Relaxed structures: Pm-3m Ca3BiN(100) on Fm-3m MgO(100)

4 cells of Ca3BiN(100) on 10 of MgO(100), with [010] along [01-2]; the film is strained by −4.1% and −4.1% in the plane and +2.1% along its normal. The learned potential PET-MAD placed the film on the substrate, for up to three pairs of terminations. DFT then relaxed up to 6 Å on each side of the interface, with the rest of the substrate held and the rest of the film rigid, and the same atoms of each slab alone.

The interface (20 Bi, 60 Ca, 90 Mg, 20 N and 90 O atoms), relaxed in r2SCAN+rVV10:
280
Lattice="2.9591 8.8772 0 -8.8772 2.9591 0 0 0 57.6" pbc="T T F"
O -4.441 1.479 6.658
O -1.482 1.479 6.658
Mg -5.921 2.959 6.674
Mg -2.962 2.959 6.674
Mg -0.003 2.959 6.674
O -7.4 4.438 6.658
O -4.441 4.438 6.658
O -1.482 4.438 6.658
O 1.477 4.438 6.658
Mg -5.921 5.918 6.674
Mg -2.962 5.918 6.674
Mg -0.003 5.918 6.674
O -4.441 7.397 6.658
O -1.482 7.397 6.658
O 1.477 7.397 6.658
Mg -5.921 8.877 6.674
Mg -2.962 8.877 6.674
Mg -0.003 8.877 6.674
Mg 2.956 8.877 6.674
O -4.441 10.357 6.658
Mg -4.441 1.479 8.762
Mg -1.482 1.479 8.762
O -5.921 2.959 8.781
O -2.962 2.959 8.781
O -0.003 2.958 8.781
Mg -7.4 4.439 8.762
Mg -4.441 4.439 8.762
Mg -1.482 4.439 8.762
Mg 1.477 4.439 8.762
O -5.921 5.918 8.781
O -2.962 5.918 8.781
O -0.003 5.918 8.781
Mg -4.441 7.397 8.762
Mg -1.482 7.397 8.762
Mg 1.477 7.397 8.762
O -5.921 8.877 8.781
O -2.962 8.877 8.781
O -0.003 8.877 8.781
O 2.956 8.877 8.781
Mg -4.441 10.357 8.762
O -1.481 1.479 10.875
Mg -5.92 2.959 10.857
Mg -2.961 2.959 10.857
Mg -0.002 2.959 10.857
O -7.399 4.438 10.875
O -4.44 4.438 10.875
O -1.481 4.438 10.875
O 1.478 4.438 10.875
Mg -5.92 5.918 10.857
Mg -2.961 5.918 10.857
Mg -0.002 5.918 10.857
O -4.44 7.397 10.875
O -1.481 7.397 10.875
O 1.478 7.397 10.875
Mg -5.92 8.877 10.857
Mg -2.961 8.877 10.857
Mg -0.002 8.877 10.857
Mg 2.957 8.877 10.857
O -4.44 10.356 10.875
O -1.481 10.356 10.875
O 0 0 12.957
Mg -4.439 1.48 12.957
Mg -1.48 1.48 12.957
O -5.918 2.959 12.957
O -2.959 2.959 12.957
O 0 2.959 12.957
Mg -7.398 4.439 12.957
Mg -4.439 4.439 12.957
Mg -1.48 4.439 12.957
Mg 1.48 4.439 12.957
O -5.918 5.918 12.957
O -2.959 5.918 12.957
O 0 5.918 12.957
Mg -4.439 7.398 12.957
Mg -1.479 7.398 12.957
Mg 1.48 7.398 12.957
O -5.918 8.877 12.957
O -2.959 8.877 12.957
O 0 8.877 12.957
Mg -4.439 10.357 12.957
Mg 0 0 15.05
O -4.439 1.48 15.05
O -1.48 1.48 15.05
Mg -5.918 2.959 15.05
Mg -2.959 2.959 15.05
Mg 0 2.959 15.05
O -7.398 4.439 15.05
O -4.439 4.439 15.05
O -1.48 4.439 15.05
O 1.48 4.439 15.05
Mg -5.918 5.918 15.05
Mg -2.959 5.918 15.05
Mg 0 5.918 15.05
O -4.439 7.398 15.05
O -1.479 7.398 15.05
O 1.48 7.398 15.05
Mg -5.918 8.877 15.05
Mg -2.959 8.877 15.05
Mg 0 8.877 15.05
O -4.439 10.357 15.05
O 0 0 17.142
Mg -4.439 1.479 17.142
Mg -1.48 1.48 17.142
O -5.918 2.959 17.142
O -2.959 2.959 17.142
O 0 2.959 17.142
Mg -7.398 4.439 17.142
Mg -4.439 4.439 17.142
Mg -1.48 4.439 17.142
Mg 1.48 4.439 17.142
O -5.918 5.918 17.142
O -2.959 5.918 17.142
O 0 5.918 17.142
Mg -4.439 7.398 17.142
Mg -1.479 7.398 17.142
Mg 1.48 7.398 17.142
O -5.918 8.877 17.142
O -2.959 8.877 17.142
O 0 8.877 17.142
Mg -4.439 10.357 17.142
O -4.433 1.478 19.24
O -1.48 1.483 19.248
Mg -5.91 2.962 19.231
Mg -2.95 2.966 19.244
Mg -0.005 2.971 19.246
O -7.399 4.441 19.239
O -4.434 4.439 19.244
O 1.477 4.436 19.244
Mg -5.917 5.92 19.237
O -4.434 7.392 19.241
O 1.474 7.397 19.241
Mg -5.922 8.874 19.232
Mg -2.949 8.864 19.241
Mg -0.005 8.866 19.244
Mg 2.953 8.876 19.235
O -4.433 10.356 19.233
O -1.48 4.437 19.255
Mg -2.947 5.914 19.253
Mg -0.01 5.915 19.256
O -1.479 7.391 19.254
O 0.002 0.004 21.323
Mg -1.467 1.477 21.334
O -5.904 2.962 21.319
Mg -7.4 4.433 21.321
Mg -4.416 4.449 21.343
Mg 1.462 4.46 21.35
O -5.915 5.907 21.328
Mg -4.412 7.38 21.336
Mg 1.456 7.385 21.35
O -5.923 8.877 21.294
O -2.946 8.871 21.336
O -0.004 8.873 21.345
Mg -1.48 10.34 21.323
Mg -4.44 10.363 21.299
O -2.962 2.962 21.353
O 0.006 2.97 21.362
Mg -1.478 4.477 21.435
O -2.961 5.905 21.385
O -0.003 5.908 21.378
Mg -1.477 7.349 21.425
Mg -5.915 5.92 23.347
Mg -5.88 8.929 23.296
Mg -5.96 2.922 23.362
Mg -2.978 2.907 23.377
Mg 0.033 2.916 23.419
O -7.389 4.429 23.433
O -4.484 7.447 23.391
O 1.523 7.406 23.434
Mg -2.988 8.899 23.401
Mg 0.043 8.883 23.392
O -4.432 10.365 23.402
Mg -5.91 11.829 23.443
O -1.473 1.467 23.464
O -7.308 7.378 23.549
O -1.486 10.354 23.458
O -1.496 4.333 23.59
O -4.518 4.375 23.612
O -1.464 7.473 23.615
Mg 0.094 5.897 23.852
Mg -3.073 5.997 23.854
Ca -1.555 4.278 25.969
N 0.112 5.678 26.015
N -3.235 6.003 25.971
Ca -1.391 7.4 26.018
Ca -4.765 4.477 26.095
Ca -6.746 7.838 26.069
Bi -7.091 5.257 28.225
Ca -3.887 6.695 28.349
Ca 0.231 5.42 28.542
Bi -5.569 9.646 28.518
Ca -1.168 0.712 28.633
Ca -5.655 2.151 28.727
Bi -2.736 3.586 28.709
Bi -1.135 8.281 28.881
Ca -6.325 7.425 30.885
N -1.132 0.773 31.016
Ca -0.408 2.999 30.999
Ca -4.875 4.49 31.004
N 0.316 5.205 31.013
Ca -3.38 1.514 31.133
N -5.632 2.26 31.052
Ca -7.834 2.963 31.083
Ca -1.917 5.943 31.079
N -4.125 6.67 31.055
Ca 1.075 7.414 31.09
Ca -3.415 8.879 31.08
Ca -1.165 0.765 33.525
Ca -5.603 2.245 33.525
Bi -2.644 3.724 33.525
Bi -7.083 5.204 33.525
Ca 0.315 5.204 33.525
Ca -4.124 6.684 33.525
Bi -1.165 8.163 33.525
Bi -5.603 9.643 33.525
N -1.165 0.765 36.016
Ca -3.384 1.505 36.016
N -5.603 2.245 36.016
Ca -7.823 2.985 36.016
Ca -0.425 2.985 36.016
Ca -4.864 4.464 36.016
N 0.315 5.204 36.016
Ca -1.904 5.944 36.016
N -4.124 6.684 36.016
Ca -6.343 7.423 36.016
Ca 1.055 7.423 36.016
Ca -3.384 8.903 36.016
Ca -1.165 0.765 38.507
Ca -5.603 2.245 38.507
Bi -2.644 3.724 38.507
Bi -7.083 5.204 38.507
Ca 0.315 5.204 38.507
Ca -4.124 6.684 38.507
Bi -1.165 8.163 38.507
Bi -5.603 9.643 38.507
N -1.165 0.765 40.998
Ca -3.384 1.505 40.998
N -5.603 2.245 40.998
Ca -7.823 2.985 40.998
Ca -0.425 2.985 40.998
Ca -4.864 4.464 40.998
N 0.315 5.204 40.998
Ca -1.904 5.944 40.998
N -4.124 6.684 40.998
Ca -6.343 7.423 40.998
Ca 1.055 7.423 40.998
Ca -3.384 8.903 40.998
Ca -1.165 0.765 43.489
Ca -5.603 2.245 43.489
Bi -2.644 3.724 43.489
Bi -7.083 5.204 43.489
Ca 0.315 5.204 43.489
Ca -4.124 6.684 43.489
Bi -1.165 8.163 43.489
Bi -5.603 9.643 43.489
N -1.17 0.75 45.918
N -5.608 2.23 45.918
Ca -0.43 2.969 45.902
Ca -4.868 4.448 45.902
Ca -1.903 5.949 45.941
Ca -6.342 7.429 45.941
Ca -3.385 1.503 46
Ca -7.823 2.982 46
N 0.319 5.219 45.982
N -4.119 6.698 45.982
Ca 1.062 7.44 46.033
Ca -3.377 8.92 46.033
Bi -2.628 3.778 48.286
Ca 0.272 5.079 48.339
Bi -7.066 5.257 48.286
Ca -4.166 6.559 48.339
Ca -1.101 0.961 48.516
Ca -5.539 2.441 48.516
Bi -1.182 8.118 48.606
Bi -5.621 9.598 48.606
N -1.162 0.781 50.872
N -5.601 2.26 50.872
Ca 1.133 7.672 50.883
Ca -3.305 9.152 50.883
Ca -3.182 2.12 50.952
Ca -7.621 3.599 50.952

The strained slab of Pm-3m Ca3BiN(100) alone (20 Bi, 60 Ca and 20 N atoms), relaxed in r2SCAN+rVV10:
100
Lattice="2.9591 8.8772 0 -8.8772 2.9591 0 0 0 38.4" pbc="T T F"
N 0.314 5.173 6.83
Ca -1.707 6.504 6.763
N -4.123 6.652 6.83
Ca -6.147 7.982 6.764
Ca -0.351 3.181 6.875
Ca -4.788 4.66 6.875
Bi -2.654 3.665 9.109
Bi -7.092 5.145 9.108
Ca 0.383 5.378 9.199
Ca -4.054 6.857 9.199
Ca -1.199 0.63 9.384
Ca -5.638 2.11 9.384
Bi -1.139 8.209 9.399
Bi -5.577 9.688 9.399
N -1.154 0.764 11.722
N -5.592 2.244 11.722
Ca -0.413 2.989 11.681
Ca -4.849 4.468 11.681
Ca -1.895 5.939 11.712
Ca -6.334 7.416 11.711
Ca -3.379 1.485 11.779
Ca -7.817 2.967 11.779
N 0.318 5.179 11.757
N -4.121 6.658 11.757
Ca 1.057 7.394 11.801
Ca -3.383 8.874 11.801
Ca -1.159 0.748 14.221
Ca -5.597 2.228 14.221
Bi -2.638 3.707 14.221
Bi -7.077 5.187 14.221
Ca 0.321 5.187 14.221
Ca -4.118 6.666 14.221
Bi -1.159 8.146 14.221
Bi -5.597 9.625 14.221
N -1.159 0.748 16.712
Ca -3.378 1.488 16.712
N -5.597 2.228 16.712
Ca -7.817 2.967 16.712
Ca -0.419 2.967 16.712
Ca -4.857 4.447 16.712
N 0.321 5.187 16.712
Ca -1.899 5.926 16.712
N -4.118 6.666 16.712
Ca -6.337 7.406 16.712
Ca 1.061 7.406 16.712
Ca -3.378 8.886 16.712
Ca -1.159 0.748 19.203
Ca -5.597 2.228 19.203
Bi -2.638 3.707 19.203
Bi -7.077 5.187 19.203
Ca 0.321 5.187 19.203
Ca -4.118 6.666 19.203
Bi -1.159 8.146 19.203
Bi -5.597 9.625 19.203
N -1.159 0.748 21.694
Ca -3.378 1.488 21.694
N -5.597 2.228 21.694
Ca -7.817 2.967 21.694
Ca -0.419 2.967 21.694
Ca -4.857 4.447 21.694
N 0.321 5.187 21.694
Ca -1.899 5.926 21.694
N -4.118 6.666 21.694
Ca -6.337 7.406 21.694
Ca 1.061 7.406 21.694
Ca -3.378 8.886 21.694
Ca -1.159 0.748 24.185
Ca -5.597 2.228 24.185
Bi -2.638 3.707 24.185
Bi -7.077 5.187 24.185
Ca 0.321 5.187 24.185
Ca -4.118 6.666 24.185
Bi -1.159 8.146 24.185
Bi -5.597 9.625 24.185
N -1.164 0.733 26.615
N -5.602 2.212 26.615
Ca -0.424 2.951 26.598
Ca -4.862 4.431 26.598
Ca -1.897 5.932 26.637
Ca -6.336 7.411 26.637
Ca -3.379 1.485 26.697
Ca -7.817 2.965 26.697
N 0.326 5.202 26.678
N -4.113 6.681 26.678
Ca 1.068 7.423 26.73
Ca -3.371 8.903 26.73
Bi -2.622 3.76 28.983
Ca 0.278 5.062 29.035
Bi -7.06 5.24 28.983
Ca -4.16 6.542 29.035
Ca -1.095 0.944 29.213
Ca -5.533 2.423 29.213
Bi -1.176 8.101 29.302
Bi -5.615 9.581 29.302
N -1.156 0.764 31.569
Ca -3.176 2.103 31.648
N -5.595 2.243 31.569
Ca -7.615 3.582 31.648
Ca 1.14 7.655 31.579
Ca -3.299 9.134 31.579

The interface (20 Bi, 60 Ca, 90 Mg, 20 N and 90 O atoms), relaxed in r2SCAN+rVV10:
280
Lattice="2.9591 8.8772 0 -8.8772 2.9591 0 0 0 60.48" pbc="T T F"
O -4.441 1.479 7.939
O -1.482 1.479 7.939
O -7.4 4.438 7.939
O -4.441 4.438 7.939
O -1.482 4.438 7.939
O 1.477 4.438 7.939
O -4.441 7.397 7.939
O -1.482 7.397 7.939
O 1.477 7.397 7.939
O -4.441 10.357 7.939
Mg -5.921 2.959 7.955
Mg -2.962 2.959 7.955
Mg -0.003 2.959 7.955
Mg -5.921 5.918 7.955
Mg -2.962 5.918 7.955
Mg -0.003 5.918 7.955
Mg -5.921 8.877 7.955
Mg -2.962 8.877 7.955
Mg -0.003 8.877 7.955
Mg 2.956 8.877 7.955
Mg -4.441 1.479 10.043
Mg -1.482 1.479 10.043
Mg -7.4 4.439 10.043
Mg -4.441 4.439 10.043
Mg -1.482 4.439 10.043
Mg 1.477 4.439 10.043
Mg -4.441 7.397 10.043
Mg -1.482 7.397 10.043
Mg 1.477 7.397 10.043
Mg -4.441 10.357 10.043
O -5.921 2.959 10.062
O -2.962 2.959 10.062
O -0.003 2.958 10.062
O -5.921 5.918 10.062
O -2.962 5.918 10.062
O -0.003 5.918 10.062
O -5.921 8.877 10.062
O -2.962 8.877 10.062
O -0.003 8.877 10.062
O 2.956 8.877 10.062
Mg -5.92 2.959 12.138
Mg -2.961 2.959 12.138
Mg -0.002 2.959 12.138
Mg -5.92 5.918 12.138
Mg -2.961 5.918 12.138
Mg -0.002 5.918 12.138
Mg -5.92 8.877 12.138
Mg -2.961 8.877 12.138
Mg -0.002 8.877 12.138
Mg 2.957 8.877 12.138
O -1.481 1.479 12.155
O -7.399 4.438 12.155
O -4.44 4.438 12.155
O -1.481 4.438 12.155
O 1.478 4.438 12.155
O -4.44 7.397 12.155
O -1.481 7.397 12.155
O 1.478 7.397 12.155
O -4.44 10.356 12.155
O -1.481 10.356 12.155
O 0 0 14.238
Mg -4.439 1.48 14.238
Mg -1.48 1.48 14.238
O -5.918 2.959 14.238
O -2.959 2.959 14.238
O 0 2.959 14.238
Mg -7.398 4.439 14.238
Mg -4.439 4.439 14.238
Mg -1.48 4.439 14.238
Mg 1.48 4.439 14.238
O -5.918 5.918 14.238
O -2.959 5.918 14.238
O 0 5.918 14.238
Mg -4.439 7.398 14.238
Mg -1.479 7.398 14.238
Mg 1.48 7.398 14.238
O -5.918 8.877 14.238
O -2.959 8.877 14.238
O 0 8.877 14.238
Mg -4.439 10.357 14.238
Mg 0 0 16.33
O -4.439 1.48 16.33
O -1.48 1.48 16.33
Mg -5.918 2.959 16.33
Mg -2.959 2.959 16.33
Mg 0 2.959 16.33
O -7.398 4.439 16.33
O -4.439 4.439 16.33
O -1.48 4.439 16.33
O 1.48 4.439 16.33
Mg -5.918 5.918 16.33
Mg -2.959 5.918 16.33
Mg 0 5.918 16.33
O -4.439 7.398 16.33
O -1.479 7.398 16.33
O 1.48 7.398 16.33
Mg -5.918 8.877 16.33
Mg -2.959 8.877 16.33
Mg 0 8.877 16.33
O -4.439 10.357 16.33
O 0 0 18.422
Mg -4.439 1.479 18.422
Mg -1.48 1.48 18.422
O -5.918 2.959 18.422
O -2.959 2.959 18.422
O 0 2.959 18.422
Mg -7.398 4.439 18.422
Mg -4.439 4.439 18.422
Mg -1.48 4.439 18.422
Mg 1.48 4.439 18.422
O -5.918 5.918 18.422
O -2.959 5.918 18.422
O 0 5.918 18.422
Mg -4.439 7.398 18.422
Mg -1.479 7.398 18.422
Mg 1.48 7.398 18.422
O -5.918 8.877 18.422
O -2.959 8.877 18.422
O 0 8.877 18.422
Mg -4.439 10.357 18.422
O -4.436 1.483 20.526
O -1.484 1.483 20.521
Mg -5.916 2.954 20.52
Mg -2.957 2.956 20.523
Mg -0.001 2.96 20.511
O -7.391 4.439 20.517
O -4.435 4.44 20.519
O -1.486 4.444 20.521
Mg -5.915 5.92 20.517
Mg -2.957 5.922 20.52
Mg 0 5.923 20.524
O -7.394 7.398 20.517
O -4.437 7.392 20.524
O -1.481 7.393 20.528
O 1.478 7.396 20.522
Mg -5.917 8.88 20.522
Mg -2.957 8.875 20.527
Mg -0.001 8.875 20.528
Mg 2.957 8.875 20.524
O -4.435 10.355 20.522
Mg -1.485 1.458 22.624
O -8.873 2.958 22.605
O -5.899 2.981 22.63
O 0.005 2.98 22.567
Mg -7.393 4.419 22.609
Mg -4.438 4.426 22.592
Mg -1.49 4.444 22.62
O -5.896 5.912 22.635
O -0.006 5.912 22.628
Mg -7.389 7.412 22.603
Mg -4.435 7.403 22.635
Mg -1.469 7.414 22.644
Mg 1.482 7.414 22.646
O -5.929 8.861 22.616
O -2.961 8.86 22.611
O 0.002 8.877 22.626
Mg -4.441 10.355 22.623
Mg -1.477 10.354 22.643
O -2.963 2.985 22.651
O -2.974 5.897 22.656
Mg 0.012 2.956 24.546
O -4.458 1.488 24.678
O -1.421 1.5 24.695
O -7.394 4.482 24.668
Mg -5.938 5.933 24.708
Mg -2.937 5.94 24.724
Mg 0.009 5.938 24.713
O 1.476 7.389 24.74
Mg -5.913 8.896 24.718
Mg -2.955 8.891 24.727
O -4.448 10.325 24.661
Mg -5.973 2.914 24.768
Mg -2.934 2.9 24.791
O -1.457 4.429 24.797
O 1.463 4.43 24.788
O -4.446 7.385 24.77
O -1.486 7.39 24.758
Mg 0.005 8.889 24.826
Mg -5.909 11.827 24.791
O -4.432 4.456 25.101
Ca -4.529 4.186 27.52
Ca -0.142 2.692 27.648
Bi -2.999 1.442 27.789
Bi -7.422 2.954 27.755
Ca -5.281 2.024 29.937
N -0.022 2.979 29.926
N -4.451 4.458 29.932
Ca -0.774 8.11 29.944
Ca -5.211 9.571 29.94
Ca -0.818 0.524 29.96
Ca -2.34 3.441 30.21
Ca -6.747 4.944 30.189
N -3.036 8.714 30.35
Ca -3.739 6.577 30.445
N 1.404 7.23 30.351
Ca 0.686 5.103 30.455
Bi -3.01 1.385 32.681
Ca -0.072 2.801 32.733
Bi -7.449 2.869 32.674
Ca -4.513 4.282 32.727
Bi -1.544 5.789 32.682
Bi -5.981 7.269 32.678
Ca 1.449 7.362 32.665
Ca -2.991 8.845 32.66
Ca -0.794 0.637 35.16
Ca -5.232 2.116 35.16
N -0.054 2.856 35.16
Ca -2.273 3.596 35.16
N -4.493 4.336 35.16
Ca -6.712 5.075 35.16
Ca 0.686 5.075 35.16
Ca -3.753 6.555 35.16
N 1.426 7.295 35.16
Ca -0.794 8.034 35.16
N -3.013 8.774 35.16
Ca -5.232 9.514 35.16
Bi -3.013 1.377 37.652
Bi -7.452 2.856 37.652
Ca -0.054 2.856 37.652
Ca -4.493 4.336 37.652
Bi -1.534 5.815 37.652
Bi -5.972 7.295 37.652
Ca 1.426 7.295 37.652
Ca -3.013 8.774 37.652
Ca -0.794 0.637 40.142
Ca -5.232 2.116 40.142
N -0.054 2.856 40.142
Ca -2.273 3.596 40.142
N -4.493 4.336 40.142
Ca -6.712 5.075 40.142
Ca 0.686 5.075 40.142
Ca -3.753 6.555 40.142
N 1.426 7.295 40.142
Ca -0.794 8.034 40.142
N -3.013 8.774 40.142
Ca -5.232 9.514 40.142
Bi -3.013 1.377 42.633
Bi -7.452 2.856 42.633
Ca -0.054 2.856 42.633
Ca -4.493 4.336 42.633
Bi -1.534 5.815 42.633
Bi -5.972 7.295 42.633
Ca 1.426 7.295 42.633
Ca -3.013 8.774 42.633
Ca -0.794 0.637 45.124
Ca -5.232 2.116 45.124
N -0.054 2.856 45.124
Ca -2.273 3.596 45.124
N -4.493 4.336 45.124
Ca -6.712 5.075 45.124
Ca 0.686 5.075 45.124
Ca -3.753 6.555 45.124
N 1.426 7.295 45.124
Ca -0.794 8.034 45.124
N -3.013 8.774 45.124
Ca -5.232 9.514 45.124
Bi -3.017 1.368 47.573
Bi -7.455 2.848 47.573
Ca -0.028 2.934 47.643
Ca -4.467 4.413 47.643
Bi -1.535 5.815 47.584
Ca 1.406 7.236 47.581
Bi -5.973 7.294 47.584
Ca -3.032 8.716 47.581
Ca -0.78 0.674 49.794
Ca -5.218 2.153 49.794
N -0.072 2.805 49.973
N -4.511 4.285 49.973
Ca -0.838 7.904 50.034
Ca -5.276 9.384 50.034
N 1.464 7.408 50.214
N -2.975 8.887 50.214
Ca 0.654 4.977 50.346
Ca -3.784 6.457 50.346
Ca -2.25 3.667 50.447
Ca -6.688 5.146 50.447
Ca 1.386 7.194 52.533
Ca -3.052 8.674 52.533
Bi -1.472 6.009 52.616
Bi -5.91 7.488 52.616

The strained slab of Pm-3m Ca3BiN(100) alone (20 Bi, 60 Ca and 20 N atoms), relaxed in r2SCAN+rVV10:
100
Lattice="2.9591 8.8772 0 -8.8772 2.9591 0 0 0 38.4" pbc="T T F"
Bi -2.954 1.524 6.722
Ca -0.093 2.707 6.742
Bi -7.392 3.003 6.722
Ca -4.532 4.187 6.742
Ca -0.755 8.118 8.937
Ca -5.194 9.598 8.937
Ca -0.818 0.533 8.981
Ca -5.257 2.013 8.981
N -0.005 2.973 9.033
N -4.443 4.452 9.033
Ca -2.311 3.45 9.279
Ca -6.75 4.93 9.278
N 1.416 7.235 9.384
N -3.022 8.714 9.384
Ca 0.705 5.103 9.536
Ca -3.733 6.583 9.536
Bi -3.002 1.379 11.736
Bi -7.44 2.858 11.736
Ca 1.461 7.368 11.711
Ca -2.978 8.848 11.711
Ca -0.064 2.793 11.789
Ca -4.503 4.273 11.789
Bi -1.531 5.79 11.754
Bi -5.97 7.269 11.754
Ca -0.784 0.631 14.22
Ca -5.223 2.111 14.22
N -0.045 2.851 14.22
Ca -2.264 3.591 14.22
N -4.483 4.33 14.22
Ca -6.703 5.07 14.22
Ca 0.695 5.07 14.22
Ca -3.743 6.55 14.22
N 1.435 7.289 14.22
Ca -0.784 8.029 14.22
N -3.004 8.769 14.22
Ca -5.223 9.509 14.22
Bi -3.004 1.371 16.71
Bi -7.442 2.851 16.71
Ca -0.045 2.851 16.71
Ca -4.483 4.33 16.71
Bi -1.524 5.81 16.71
Bi -5.963 7.289 16.71
Ca 1.435 7.289 16.71
Ca -3.004 8.769 16.71
Ca -0.784 0.631 19.201
Ca -5.223 2.111 19.201
N -0.045 2.851 19.201
Ca -2.264 3.591 19.201
N -4.483 4.33 19.201
Ca -6.703 5.07 19.201
Ca 0.695 5.07 19.201
Ca -3.743 6.55 19.201
N 1.435 7.289 19.201
Ca -0.784 8.029 19.201
N -3.004 8.769 19.201
Ca -5.223 9.509 19.201
Bi -3.004 1.371 21.692
Bi -7.442 2.851 21.692
Ca -0.045 2.851 21.692
Ca -4.483 4.33 21.692
Bi -1.524 5.81 21.692
Bi -5.963 7.289 21.692
Ca 1.435 7.289 21.692
Ca -3.004 8.769 21.692
Ca -0.784 0.631 24.183
Ca -5.223 2.111 24.183
N -0.045 2.851 24.183
Ca -2.264 3.591 24.183
N -4.483 4.33 24.183
Ca -6.703 5.07 24.183
Ca 0.695 5.07 24.183
Ca -3.743 6.55 24.183
N 1.435 7.289 24.183
Ca -0.784 8.029 24.183
N -3.004 8.769 24.183
Ca -5.223 9.509 24.183
Bi -3.007 1.363 26.632
Bi -7.446 2.843 26.632
Bi -1.525 5.81 26.643
Ca 1.415 7.231 26.64
Bi -5.964 7.289 26.643
Ca -3.023 8.711 26.64
Ca -0.019 2.928 26.701
Ca -4.458 4.408 26.701
Ca -0.771 0.668 28.853
Ca -5.209 2.148 28.853
N -0.063 2.8 29.032
N -4.502 4.28 29.032
Ca -0.828 7.899 29.092
Ca -5.267 9.378 29.092
N 1.473 7.402 29.273
N -2.965 8.882 29.273
Ca 0.664 4.972 29.405
Ca -3.775 6.452 29.405
Ca -2.24 3.661 29.506
Ca -6.679 5.141 29.506
Ca 1.396 7.189 31.592
Ca -3.043 8.668 31.592
Bi -1.462 6.003 31.675
Bi -5.901 7.483 31.675
